Relaxed structures from a DFT study of the reaction SiMe3(NMe2) → SiMe3* + NMe2* (dissociative adsorption) on bare monoclinic HfO2(-111)

They can include metastable forms and reference structures, such as a clean host or a free molecule. Learned potentials proposed many of the starting structures, and made any amorphous part.

A slab (C5H15Hf36NO72Si), relaxed in r2SCAN+rVV10 with the first 36 atoms held:
130
Lattice="11.8704 0 0 -4.9449 11.0328 0 0 0 27.5" pbc="T T F"
O 7.925 3.174 6
O 2.319 6.852 6
O -3.286 10.529 6
O 10.59 0.415 6.448
O 4.985 4.093 6.448
O -0.62 7.771 6.448
O 4.385 0.5 6.553
O -1.22 4.177 6.553
O 5.045 7.855 6.553
O 8.164 0.628 6.949
Hf 9.442 2.306 6.904
O 2.559 4.306 6.949
Hf 3.837 5.984 6.904
O -3.046 7.983 6.949
Hf -1.768 9.662 6.904
O 1.771 1.988 7.136
O 8.036 5.665 7.136
O 2.431 9.343 7.136
Hf 3.791 2.556 7.16
Hf -1.815 6.234 7.16
Hf 4.451 9.911 7.16
Hf 6.25 0.095 7.445
Hf 0.579 0.316 7.425
Hf 0.645 3.773 7.445
Hf 6.844 3.994 7.425
Hf 6.91 7.45 7.445
Hf 1.239 7.671 7.425
O 5.826 2.099 7.943
O 0.221 5.776 7.943
O 6.486 9.454 7.943
O -0.571 2.208 8.154
O 5.695 5.886 8.154
O 0.089 9.564 8.154
O 8.513 3.061 8.492
O 2.908 6.738 8.492
O -2.697 10.416 8.492
O 3.735 2.888 9.129
O -1.866 6.571 9.129
O 4.395 10.241 9.131
O 6.638 0.179 9.497
O 1.032 3.856 9.496
O 7.294 7.54 9.501
O 0.226 0.262 9.73
O 6.488 3.944 9.737
O 0.887 7.616 9.735
Hf 5.489 2.025 10.028
Hf -0.118 5.7 10.03
Hf 6.146 9.38 10.033
O 4.216 0.43 10.197
O -1.389 4.108 10.195
O 4.877 7.784 10.216
Hf -0.287 2.237 10.272
Hf 5.974 5.925 10.307
Hf 0.373 9.593 10.268
Hf 8.537 3.542 10.492
Hf 2.939 7.207 10.506
Hf -2.67 10.893 10.5
O 9.642 1.673 10.57
O 4.03 5.343 10.57
O -1.566 9.025 10.573
Hf 8.376 0.082 10.739
Hf 2.765 3.75 10.737
Hf -2.838 7.435 10.735
O 1.76 1.833 11.043
O 8.031 5.522 11.032
O 2.423 9.189 11.046
O 7.221 1.924 11.27
O 1.615 5.592 11.278
O -3.989 9.276 11.28
O 4.517 2.884 11.639
O -1.088 6.557 11.641
O 5.185 10.252 11.642
O -0.261 2.715 12.282
O 5.974 6.347 12.325
O 0.391 10.066 12.278
O 8.819 3.572 12.61
O 3.219 7.236 12.641
O -2.382 10.92 12.625
O 8.028 0.015 12.818
O 2.423 3.669 12.824
O -3.173 7.358 12.822
Hf 1.412 1.779 13.347
Hf 7.605 2.008 13.321
Hf 7.673 5.452 13.316
Hf 2.01 5.673 13.324
Hf 2.069 9.126 13.308
Hf -3.603 9.352 13.329
O 0.222 0.108 13.629
Hf 4.464 3.212 13.606
Hf -1.141 6.893 13.609
O 0.873 7.463 13.631
Hf 5.12 10.592 13.615
O 6.485 3.778 13.669
O 5.692 1.46 13.824
O 0.099 5.146 13.841
Hf -1.19 3.473 13.865
O 6.359 8.825 13.877
Hf -0.524 10.817 13.871
Hf 5.07 7.155 14.007
O 9.462 1.615 14.225
O 3.866 5.236 14.23
O -1.745 8.951 14.239
O 3.267 1.68 14.336
O -2.326 5.354 14.317
O 3.915 9.066 14.26
O 0.323 2.593 14.778
O 6.683 6.281 14.776
O 1.002 9.946 14.77
H 6.08 10.502 15.899
H 2.553 6.82 16.073
H 7.627 7.732 16.297
H 4.317 10.487 16.307
H 2.846 8.543 16.353
N 4.577 7.3 16.466
H 4.255 5.222 16.584
C 3.129 7.54 16.666
C 5.327 10.284 16.667
H 5.93 5.718 16.842
C 4.894 5.97 17.054
C 7.35 8.08 17.294
Si 5.552 8.551 17.348
H 5.532 11.006 17.462
H -3.91 8.948 17.562
H 2.841 7.387 17.711
H 7.587 7.279 17.997
H 4.706 5.959 18.134
C 4.95 8.619 19.121
H 3.938 9.022 19.2
H 4.973 7.654 19.628
H 5.609 9.292 19.677

A slab (C5H15Hf36NO72Si), relaxed in r2SCAN+rVV10 with the first 36 atoms held:
130
Lattice="11.8704 0 0 -4.9449 11.0328 0 0 0 27.5" pbc="T T F"
O 7.925 3.174 6
O 2.319 6.852 6
O -3.286 10.529 6
O 10.59 0.415 6.448
O 4.985 4.093 6.448
O -0.62 7.771 6.448
O 4.385 0.5 6.553
O -1.22 4.177 6.553
O 5.045 7.855 6.553
O 8.164 0.628 6.949
Hf 9.442 2.306 6.904
O 2.559 4.306 6.949
Hf 3.837 5.984 6.904
O -3.046 7.983 6.949
Hf -1.768 9.662 6.904
O 1.771 1.988 7.136
O 8.036 5.665 7.136
O 2.431 9.343 7.136
Hf 3.791 2.556 7.16
Hf -1.815 6.234 7.16
Hf 4.451 9.911 7.16
Hf 6.25 0.095 7.445
Hf 0.579 0.316 7.425
Hf 0.645 3.773 7.445
Hf 6.844 3.994 7.425
Hf 6.91 7.45 7.445
Hf 1.239 7.671 7.425
O 5.826 2.099 7.943
O 0.221 5.776 7.943
O 6.486 9.454 7.943
O -0.571 2.208 8.154
O 5.695 5.886 8.154
O 0.089 9.564 8.154
O 8.513 3.061 8.492
O 2.908 6.738 8.492
O -2.697 10.416 8.492
O 3.739 2.883 9.13
O -1.868 6.571 9.128
O 4.39 10.25 9.143
O 6.645 0.179 9.504
O 1.03 3.856 9.493
O 7.289 7.536 9.5
O 0.225 0.263 9.731
O 6.491 3.932 9.736
O 0.889 7.62 9.733
Hf 5.497 2.014 10.035
Hf -0.122 5.7 10.03
Hf 6.124 9.393 10.061
O 4.216 0.43 10.2
O -1.393 4.11 10.198
O 4.872 7.782 10.214
Hf -0.288 2.235 10.266
Hf 5.98 5.913 10.266
Hf 0.377 9.597 10.268
Hf 8.537 3.535 10.498
Hf 2.932 7.21 10.495
Hf -2.671 10.89 10.492
O 9.642 1.677 10.574
O 4.032 5.344 10.558
O -1.568 9.025 10.568
Hf 2.769 3.751 10.733
Hf -2.844 7.433 10.734
Hf 8.402 0.068 10.791
O 1.764 1.834 11.04
O 8.027 5.517 11.031
O 2.42 9.193 11.065
O 7.227 1.906 11.301
O 1.609 5.587 11.272
O -3.987 9.277 11.272
O 4.523 2.891 11.641
O -1.093 6.565 11.64
O 5.179 10.251 11.688
O -0.258 2.714 12.268
O 5.991 6.344 12.281
O 0.384 10.059 12.276
O 8.803 3.587 12.617
O 3.204 7.223 12.603
O -2.396 10.924 12.615
O 2.43 3.675 12.823
O -3.191 7.351 12.825
O 8.041 -0.001 12.906
Hf 1.407 1.779 13.329
Hf 7.668 5.458 13.35
Hf 1.995 5.672 13.323
Hf 2.06 9.12 13.322
Hf -3.622 9.361 13.317
Hf 7.608 2.015 13.35
Hf 4.458 3.211 13.611
Hf -1.153 6.904 13.607
O 0.87 7.465 13.641
O 0.228 0.104 13.696
O 6.48 3.78 13.69
O 5.673 1.459 13.792
Hf -1.191 3.484 13.842
O 0.079 5.163 13.82
Hf 5.058 7.129 13.849
O 6.333 8.805 13.782
Hf 5.109 10.566 13.783
Hf -0.544 10.821 13.854
O 9.502 1.661 14.214
O 3.854 5.273 14.233
O -1.761 8.954 14.227
O 3.256 1.68 14.331
O -2.342 5.366 14.331
O 3.887 8.964 14.325
O 0.35 2.647 14.75
O 6.585 6.286 14.776
O 0.968 9.942 14.767
H 7.166 0.533 15.644
H 0.174 0.684 16.082
H 7.067 9.279 16.251
N 5.357 10.53 16.315
H 8.149 1.853 16.406
H 5.541 8.41 16.405
H 2.616 8.631 16.423
C 7.634 0.904 16.562
H 10.626 1.58 16.564
C 11.16 0.644 16.712
C 6.08 9.303 16.716
H 6.812 1.074 17.264
Si 3.813 10.635 17.279
C 2.961 8.985 17.392
H 11.467 0.56 17.759
H 6.223 9.261 17.803
H 3.591 8.224 17.857
H 2.079 9.111 18.026
C 9.194 0.121 19.027
H 9.532 1.156 19.092
H 5.012 10.521 19.488
H 8.292 0.031 19.639

A slab (C5H15Hf36NO72Si), relaxed in r2SCAN+rVV10 with the first 36 atoms held:
130
Lattice="11.8704 0 0 -4.9449 11.0328 0 0 0 27.5" pbc="T T F"
O 7.925 3.174 6
O 2.319 6.852 6
O -3.286 10.529 6
O 10.59 0.415 6.448
O 4.985 4.093 6.448
O -0.62 7.771 6.448
O 4.385 0.5 6.553
O -1.22 4.177 6.553
O 5.045 7.855 6.553
O 8.164 0.628 6.949
Hf 9.442 2.306 6.904
O 2.559 4.306 6.949
Hf 3.837 5.984 6.904
O -3.046 7.983 6.949
Hf -1.768 9.662 6.904
O 1.771 1.988 7.136
O 8.036 5.665 7.136
O 2.431 9.343 7.136
Hf 3.791 2.556 7.16
Hf -1.815 6.234 7.16
Hf 4.451 9.911 7.16
Hf 6.25 0.095 7.445
Hf 0.579 0.316 7.425
Hf 0.645 3.773 7.445
Hf 6.844 3.994 7.425
Hf 6.91 7.45 7.445
Hf 1.239 7.671 7.425
O 5.826 2.099 7.943
O 0.221 5.776 7.943
O 6.486 9.454 7.943
O -0.571 2.208 8.154
O 5.695 5.886 8.154
O 0.089 9.564 8.154
O 8.513 3.061 8.492
O 2.908 6.738 8.492
O -2.697 10.416 8.492
O 3.736 2.893 9.131
O -1.864 6.575 9.125
O 4.397 10.245 9.129
O 6.639 0.181 9.495
O 1.034 3.857 9.497
O 7.293 7.541 9.5
O 0.227 0.265 9.73
O 6.488 3.944 9.739
O 0.888 7.616 9.737
Hf 5.488 2.026 10.03
Hf -0.115 5.699 10.03
Hf 6.148 9.379 10.03
O 4.212 0.432 10.183
O -1.39 4.106 10.184
O 4.876 7.785 10.213
Hf -0.286 2.241 10.272
Hf 5.972 5.927 10.311
Hf 0.374 9.595 10.267
Hf 8.538 3.541 10.492
Hf 2.939 7.207 10.509
Hf -2.669 10.897 10.5
O 9.645 1.672 10.572
O 4.03 5.345 10.573
O -1.561 9.027 10.585
Hf 8.375 0.085 10.733
Hf 2.767 3.753 10.742
Hf -2.838 7.438 10.727
O 1.762 1.835 11.047
O 8.029 5.522 11.03
O 2.429 9.19 11.04
O 7.221 1.922 11.275
O 1.619 5.595 11.282
O -3.99 9.281 11.276
O 4.519 2.881 11.644
O -1.11 6.536 11.627
O 5.181 10.248 11.637
O -0.255 2.733 12.28
O 5.97 6.35 12.329
O 0.415 10.118 12.262
O 8.827 3.566 12.607
O -2.379 10.922 12.624
O 3.238 7.251 12.658
O 8.038 0.011 12.818
O 2.426 3.682 12.829
O -3.173 7.365 12.811
Hf 1.416 1.788 13.348
Hf 7.614 2.008 13.328
Hf 7.681 5.453 13.301
Hf 2.011 5.683 13.333
Hf 2.085 9.138 13.294
Hf -3.605 9.355 13.326
O 0.85 7.489 13.484
O 0.222 0.119 13.629
Hf 4.472 3.219 13.612
Hf -1.147 6.903 13.588
Hf 5.129 10.586 13.601
O 6.495 3.782 13.67
O 5.706 1.464 13.852
Hf -1.183 3.485 13.867
O 0.106 5.17 13.859
O 6.354 8.836 13.866
Hf -0.518 10.823 13.861
Hf 5.07 7.147 14.028
O 9.475 1.607 14.228
O 3.885 5.237 14.229
O -1.743 8.95 14.228
O 3.273 1.685 14.329
O -2.322 5.353 14.303
O 3.92 9.076 14.318
O 0.334 2.611 14.776
O 6.717 6.305 14.758
O 0.988 9.913 14.756
H 1.439 7.368 15.684
H 2.052 5.782 16.269
H 2.953 9.948 16.38
H 5.911 5.409 16.497
C 1.791 6.808 16.552
N 4.742 7.162 16.574
H 6.789 7.656 16.612
H 5.695 9.055 16.632
H 4.196 5.131 16.857
C 5.048 5.784 17.047
C 5.853 8.045 17.011
H 0.941 6.736 17.237
Si 3.211 7.684 17.385
C 3.015 9.531 17.383
H 2.075 9.77 17.89
H 3.819 10.021 17.938
H 5.271 5.78 18.118
H 5.924 8.088 18.106
C 3.258 7.134 19.178
H 3.167 6.054 19.294
H 4.163 7.455 19.699
H 2.411 7.593 19.695

A slab (C5H15Hf36NO72Si), relaxed in r2SCAN+rVV10 with the first 36 atoms held:
130
Lattice="11.8704 0 0 -4.9449 11.0328 0 0 0 27.5" pbc="T T F"
O 7.924 3.174 6
O 2.319 6.852 6
O -3.286 10.529 6
O 10.59 0.416 6.448
O 4.985 4.093 6.448
O -0.62 7.771 6.448
O 4.385 0.5 6.553
O -1.22 4.177 6.553
O 5.045 7.855 6.553
O 8.164 0.628 6.949
Hf 9.442 2.306 6.904
O 2.559 4.306 6.949
Hf 3.837 5.984 6.904
O -3.046 7.983 6.949
Hf -1.768 9.662 6.904
O 1.771 1.988 7.136
O 8.036 5.665 7.136
O 2.431 9.343 7.136
Hf 3.79 2.556 7.16
Hf -1.815 6.234 7.16
Hf 4.451 9.911 7.16
Hf 6.25 0.095 7.445
Hf 0.579 0.316 7.425
Hf 0.645 3.773 7.445
Hf 6.844 3.994 7.425
Hf 6.91 7.45 7.445
Hf 1.239 7.671 7.425
O 5.826 2.098 7.943
O 0.221 5.776 7.943
O 6.486 9.454 7.943
O -0.571 2.208 8.154
O 5.695 5.886 8.154
O 0.09 9.564 8.154
O 8.513 3.06 8.492
O 2.908 6.738 8.492
O -2.697 10.416 8.492
O 3.735 2.885 9.131
O -1.87 6.565 9.13
O 4.4 10.249 9.129
O 6.634 0.185 9.501
O 1.033 3.857 9.496
O 7.297 7.534 9.496
O 0.228 0.261 9.735
O 6.491 3.94 9.73
O 0.883 7.622 9.738
Hf 5.486 2.025 10.034
Hf -0.116 5.702 10.029
Hf 6.147 9.377 10.031
O 4.217 0.429 10.216
O -1.389 4.107 10.197
O 4.876 7.785 10.195
Hf -0.287 2.238 10.268
Hf 5.978 5.915 10.272
Hf 0.369 9.603 10.308
Hf 8.541 3.538 10.5
Hf 2.932 7.22 10.492
Hf -2.666 10.885 10.507
O 9.644 1.67 10.573
O 4.037 5.35 10.569
O -1.576 9.021 10.569
Hf 8.373 0.079 10.735
Hf 2.772 3.759 10.739
Hf -2.84 7.427 10.737
O 1.763 1.834 11.046
O 8.026 5.51 11.043
O 2.426 9.199 11.033
O 7.221 1.92 11.28
O 1.616 5.602 11.27
O -3.991 9.269 11.278
O 4.525 2.897 11.642
O -1.087 6.562 11.639
O 5.177 10.235 11.641
O -0.269 2.71 12.278
O 6.003 6.391 12.282
O 0.369 10.024 12.326
O 8.828 3.565 12.625
O 3.214 7.249 12.61
O -2.386 10.914 12.641
O 8.037 0.002 12.822
O 2.423 3.692 12.818
O -3.183 7.346 12.824
Hf 1.408 1.771 13.308
Hf 7.607 1.996 13.329
Hf 7.677 5.457 13.348
Hf 2 5.686 13.322
Hf 2.066 9.13 13.318
Hf -3.596 9.35 13.324
O 0.213 0.107 13.631
Hf 4.46 3.237 13.616
O 6.488 3.786 13.631
Hf -1.142 6.89 13.606
Hf 5.124 10.57 13.609
O 0.88 7.456 13.671
O 0.087 5.137 13.823
O 6.363 8.824 13.841
O 5.699 1.469 13.875
Hf -1.184 3.462 13.871
Hf 5.075 7.15 13.866
Hf -0.537 10.834 14.008
O 9.466 1.596 14.238
O 3.857 5.292 14.225
O -1.739 8.913 14.228
O 3.255 1.71 14.26
O -2.338 5.358 14.337
O 3.939 9.031 14.319
O 0.342 2.591 14.77
O 6.588 6.271 14.778
O 1.077 9.961 14.778
H 5.413 3.138 15.904
H -3.061 10.485 16.059
H 6.953 0.361 16.339
H 2.168 1.177 16.343
H 3.648 3.129 16.307
N -1.042 10.972 16.466
H -1.355 8.893 16.577
C 2.454 0.174 16.656
C 4.656 2.924 16.669
H 0.315 9.395 16.85
C -0.723 9.642 17.054
C 6.663 0.713 17.331
Si 4.867 1.192 17.358
H 4.86 3.646 17.465
H 7.274 1.577 17.605
H 2.159 0.02 17.7
H 1.94 10.945 18.039
H -0.921 9.629 18.132
C 4.236 1.268 19.12
H 3.234 1.699 19.181
H 4.221 0.3 19.623
H 4.902 1.919 19.693

A slab (C5H15Hf36NO72Si), relaxed in r2SCAN+rVV10 with the first 36 atoms held:
130
Lattice="11.8704 0 0 -4.9449 11.0328 0 0 0 27.5" pbc="T T F"
O 7.925 3.174 6
O 2.319 6.852 6
O -3.286 10.529 6
O 10.59 0.415 6.448
O 4.985 4.093 6.448
O -0.62 7.771 6.448
O 4.385 0.5 6.553
O -1.22 4.177 6.553
O 5.045 7.855 6.553
O 8.164 0.628 6.949
Hf 9.442 2.306 6.904
O 2.559 4.306 6.949
Hf 3.837 5.984 6.904
O -3.046 7.983 6.949
Hf -1.768 9.662 6.904
O 1.771 1.988 7.136
O 8.036 5.665 7.136
O 2.431 9.343 7.136
Hf 3.791 2.556 7.16
Hf -1.815 6.234 7.16
Hf 4.451 9.911 7.16
Hf 6.25 0.095 7.445
Hf 0.579 0.316 7.425
Hf 0.645 3.773 7.445
Hf 6.844 3.994 7.425
Hf 6.91 7.45 7.445
Hf 1.239 7.671 7.425
O 5.826 2.099 7.943
O 0.221 5.776 7.943
O 6.486 9.454 7.943
O -0.571 2.208 8.154
O 5.695 5.886 8.154
O 0.089 9.564 8.154
O 8.513 3.061 8.492
O 2.908 6.738 8.492
O -2.697 10.416 8.492
O 3.74 2.877 9.133
O -1.863 6.585 9.128
O 4.38 10.254 9.136
O 6.643 0.173 9.509
O 1.034 3.858 9.493
O 7.293 7.535 9.502
O 0.226 0.269 9.728
O 6.491 3.932 9.742
O 0.895 7.63 9.732
Hf 5.507 2.009 10.035
Hf -0.122 5.703 10.028
Hf 6.108 9.401 10.076
O 4.215 0.431 10.212
O -1.395 4.119 10.182
O 4.869 7.77 10.192
Hf -0.287 2.243 10.268
Hf 5.986 5.919 10.266
Hf 0.374 9.61 10.275
Hf 8.537 3.54 10.497
Hf 2.939 7.194 10.476
Hf -2.681 10.893 10.484
O 9.646 1.69 10.582
O 4.033 5.339 10.563
O -1.563 9.033 10.574
Hf 2.769 3.746 10.734
Hf -2.845 7.442 10.732
Hf 8.44 0.068 10.813
O 1.753 1.836 11.047
O 8.034 5.527 11.027
O 2.417 9.184 11.08
O 7.228 1.903 11.305
O 1.608 5.592 11.272
O -3.981 9.286 11.275
O -1.084 6.573 11.64
O 4.52 2.873 11.65
O 5.153 10.219 11.66
O -0.269 2.76 12.266
O 6 6.362 12.277
O 0.402 10.074 12.321
O 8.795 3.603 12.608
O 3.204 7.231 12.586
O -2.361 10.926 12.606
O 2.428 3.691 12.822
O -3.176 7.365 12.83
O 3.081 11.028 12.94
Hf 2.164 9.072 13.228
Hf 1.369 1.805 13.331
Hf 7.676 5.458 13.331
Hf 1.994 5.678 13.324
Hf -3.64 9.365 13.321
Hf 7.597 2.011 13.351
O 0.233 0.123 13.609
Hf 4.457 3.228 13.611
Hf -1.14 6.92 13.6
O 0.887 7.507 13.648
O 6.467 3.782 13.651
O 0.089 5.193 13.841
O 6.359 8.792 13.811
Hf -0.627 10.861 13.811
O 5.672 1.449 13.887
Hf -1.223 3.506 13.85
Hf 5.089 7.134 13.87
Hf 5.133 10.594 13.978
O 9.455 1.734 14.247
O 3.855 5.276 14.225
O -1.729 8.99 14.226
O 3.241 1.684 14.298
O -2.334 5.383 14.317
O 3.875 8.913 14.312
O 0.325 2.66 14.749
O 6.6 6.26 14.773
O 1.019 9.944 14.843
N 5.398 10.515 16.025
H 10.977 1.482 16.224
H 4.845 8.509 16.362
H 3.923 0.445 16.497
Si 1.051 10.034 16.502
H 8.205 0.106 16.623
H 6.879 1.289 16.713
C 10.949 0.556 16.789
H 0.747 7.601 16.833
C 5.406 9.318 16.834
H -1.426 9.771 16.788
H 2.46 8.046 16.853
C 7.208 0.297 17.04
H 6.427 8.952 17.028
C -0.688 10.551 16.988
H 0.12 0.318 17.067
C 1.463 8.351 17.18
H 10.4 0.727 17.729
H 4.939 9.5 17.816
H 7.298 0.328 18.129
H -0.724 10.776 18.057
H 1.456 8.338 18.273

A slab (C5H15Hf36NO72Si), relaxed in r2SCAN+rVV10 with the first 36 atoms held:
130
Lattice="11.8704 0 0 -4.9449 11.0328 0 0 0 27.5" pbc="T T F"
O 7.925 3.174 6
O 2.319 6.852 6
O -3.286 10.529 6
O 10.59 0.415 6.448
O 4.985 4.093 6.448
O -0.62 7.771 6.448
O 4.385 0.5 6.553
O -1.22 4.177 6.553
O 5.045 7.855 6.553
O 8.164 0.628 6.949
Hf 9.442 2.306 6.904
O 2.559 4.306 6.949
Hf 3.837 5.984 6.904
O -3.046 7.983 6.949
Hf -1.768 9.662 6.904
O 1.771 1.988 7.136
O 8.036 5.665 7.136
O 2.431 9.343 7.136
Hf 3.791 2.556 7.16
Hf -1.815 6.234 7.16
Hf 4.451 9.911 7.16
Hf 6.25 0.095 7.445
Hf 0.579 0.316 7.425
Hf 0.645 3.773 7.445
Hf 6.844 3.994 7.425
Hf 6.91 7.45 7.445
Hf 1.239 7.671 7.425
O 5.826 2.099 7.943
O 0.221 5.776 7.943
O 6.486 9.454 7.943
O -0.571 2.208 8.154
O 5.695 5.886 8.154
O 0.089 9.564 8.154
O 8.513 3.061 8.492
O 2.908 6.738 8.492
O -2.697 10.416 8.492
O 3.74 2.877 9.133
O -1.863 6.585 9.128
O 4.381 10.254 9.136
O 6.643 0.173 9.509
O 1.034 3.858 9.493
O 7.294 7.535 9.502
O 0.226 0.269 9.728
O 6.491 3.932 9.742
O 0.895 7.63 9.732
Hf 5.507 2.009 10.035
Hf -0.122 5.703 10.028
Hf 6.109 9.401 10.076
O 4.215 0.431 10.212
O -1.395 4.119 10.182
O 4.869 7.77 10.191
Hf -0.287 2.243 10.268
Hf 5.986 5.919 10.266
Hf 0.374 9.61 10.275
Hf 8.537 3.54 10.497
Hf 2.939 7.194 10.475
Hf -2.68 10.893 10.484
O 9.646 1.69 10.582
O 4.033 5.339 10.562
O -1.563 9.034 10.574
Hf 2.769 3.746 10.734
Hf -2.844 7.442 10.732
Hf 8.441 0.068 10.814
O 1.753 1.836 11.047
O 8.034 5.527 11.026
O 2.417 9.185 11.08
O 7.228 1.903 11.305
O 1.608 5.592 11.271
O -3.981 9.286 11.275
O 4.52 2.873 11.65
O -1.084 6.573 11.641
O 5.154 10.22 11.66
O -0.269 2.76 12.266
O 6 6.362 12.277
O 0.401 10.074 12.32
O 8.795 3.604 12.608
O 3.205 7.231 12.586
O -2.362 10.926 12.606
O 2.429 3.691 12.821
O -3.175 7.365 12.83
O 3.083 11.028 12.942
Hf 2.164 9.072 13.228
Hf 1.369 1.806 13.329
Hf 7.676 5.458 13.332
Hf 1.994 5.679 13.323
Hf -3.64 9.365 13.321
Hf 7.597 2.011 13.351
O 0.233 0.123 13.611
Hf 4.457 3.229 13.61
Hf -1.139 6.92 13.601
O 0.887 7.508 13.648
O 6.467 3.783 13.65
O 0.089 5.194 13.842
O 6.359 8.791 13.808
Hf -0.628 10.862 13.81
O 5.671 1.449 13.887
Hf -1.223 3.507 13.85
Hf 5.089 7.133 13.869
Hf 5.134 10.592 13.98
O 9.456 1.736 14.247
O 3.855 5.276 14.225
O -1.73 8.991 14.226
O 3.241 1.685 14.296
O -2.334 5.383 14.318
O 3.875 8.912 14.312
O 0.327 2.662 14.748
O 6.6 6.26 14.773
O 1.017 9.943 14.842
N 5.395 10.512 16.027
H 11.045 1.459 16.202
H 4.804 8.52 16.372
H 3.931 0.472 16.49
Si 1.05 10.047 16.5
H 8.211 0.102 16.625
H 6.898 1.299 16.675
C 10.959 0.55 16.787
H 2.443 8.049 16.836
H -1.43 9.8 16.777
H 0.726 7.622 16.865
C 5.359 9.327 16.852
C 7.212 0.311 17.026
C -0.687 10.575 16.98
H 0.107 0.277 17.11
H 6.369 8.951 17.085
C 1.458 8.367 17.187
H 10.383 0.766 17.701
H 4.865 9.529 17.816
H -0.727 10.799 18.05
H 7.289 0.363 18.115
H 1.481 8.365 18.279

A slab (C5H15Hf36NO72Si), relaxed in r2SCAN+rVV10 with the first 36 atoms held:
130
Lattice="11.8704 0 0 -4.9449 11.0328 0 0 0 27.5" pbc="T T F"
O 7.925 3.174 6
O 2.319 6.852 6
O -3.286 10.529 6
O 10.59 0.415 6.448
O 4.985 4.093 6.448
O -0.62 7.771 6.448
O 4.385 0.5 6.553
O -1.22 4.177 6.553
O 5.045 7.855 6.553
O 8.164 0.628 6.949
Hf 9.442 2.306 6.904
O 2.559 4.306 6.949
Hf 3.837 5.984 6.904
O -3.046 7.983 6.949
Hf -1.768 9.662 6.904
O 1.771 1.988 7.136
O 8.036 5.665 7.136
O 2.431 9.343 7.136
Hf 3.791 2.556 7.16
Hf -1.815 6.234 7.16
Hf 4.451 9.911 7.16
Hf 6.25 0.095 7.445
Hf 0.579 0.316 7.425
Hf 0.645 3.773 7.445
Hf 6.844 3.994 7.425
Hf 6.91 7.45 7.445
Hf 1.239 7.671 7.425
O 5.826 2.099 7.943
O 0.221 5.776 7.943
O 6.486 9.454 7.943
O -0.571 2.208 8.154
O 5.695 5.886 8.154
O 0.089 9.564 8.154
O 8.513 3.061 8.492
O 2.908 6.738 8.492
O -2.697 10.416 8.492
O 3.741 2.899 9.128
O -1.88 6.584 9.135
O 4.398 10.238 9.132
O 6.637 0.173 9.497
O 1.03 3.859 9.499
O 7.307 7.535 9.507
O 0.221 0.254 9.738
O 6.498 3.95 9.738
O 0.895 7.632 9.727
Hf 5.487 2.028 10.029
Hf 6.164 9.363 10.034
Hf -0.154 5.724 10.07
O 4.216 0.436 10.207
O -1.401 4.099 10.177
O 4.872 7.788 10.186
Hf -0.283 2.248 10.262
Hf 5.995 5.934 10.276
Hf 0.361 9.597 10.278
Hf 8.539 3.541 10.499
Hf 2.939 7.2 10.473
Hf -2.682 10.894 10.485
O 9.641 1.665 10.567
O 4.046 5.353 10.578
O -1.567 9.047 10.583
Hf 8.383 0.087 10.726
Hf 2.759 3.763 10.73
Hf -2.773 7.405 10.823
O 1.759 1.846 11.021
O 8.025 5.52 11.086
O 2.416 9.187 11.06
O 7.209 1.906 11.274
O 1.628 5.61 11.27
O -3.981 9.265 11.306
O 4.512 2.885 11.642
O 5.168 10.221 11.646
O -1.096 6.546 11.652
O -0.263 2.74 12.262
O 6.009 6.442 12.283
O 0.398 10.058 12.323
O 8.808 3.523 12.59
O 3.223 7.278 12.609
O -2.381 10.968 12.593
O 2.42 3.693 12.82
O 3.076 11.028 12.823
O -3.133 7.379 12.96
Hf 2.138 9.074 13.226
Hf 1.379 1.822 13.328
Hf 7.594 1.993 13.324
Hf 7.692 5.452 13.348
Hf 1.975 5.697 13.317
Hf -3.617 9.384 13.346
O 0.204 0.136 13.585
Hf 4.459 3.245 13.601
O 6.474 3.789 13.62
Hf 5.12 10.592 13.606
O 0.909 7.501 13.653
O 0.086 5.152 13.812
Hf -0.644 10.88 13.807
O 5.675 1.468 13.854
Hf -1.215 3.488 13.854
Hf 5.093 7.147 13.883
O 6.351 8.855 13.904
Hf -1.131 6.923 13.966
O 9.473 1.585 14.208
O 3.859 5.294 14.205
O 3.251 1.701 14.304
O 9.481 5.228 14.311
O 3.901 9.052 14.33
O -1.77 9.158 14.289
O 0.314 2.61 14.764
O 6.586 6.265 14.782
O 1.057 9.997 14.83
N -0.937 6.891 16.021
H -2.784 7.893 16.225
H 8.253 0.625 16.296
H 0.813 5.744 16.279
H 6.793 1.627 16.386
Si 1.245 10.248 16.464
H 4.006 0.444 16.605
H -0.672 4.905 16.737
C -0.172 5.894 16.729
C -2.169 7.152 16.744
C 7.268 0.714 16.76
H -2.782 6.243 16.856
H 3.016 8.598 16.887
H -1.129 9.737 16.92
H 1.4 7.869 16.989
C -0.482 10.6 17.086
C 1.995 8.746 17.247
H 7.433 0.857 17.832
H -0.019 6.176 17.782
H -1.966 7.545 17.752
H -0.479 10.825 18.156
H 2.029 8.83 18.335
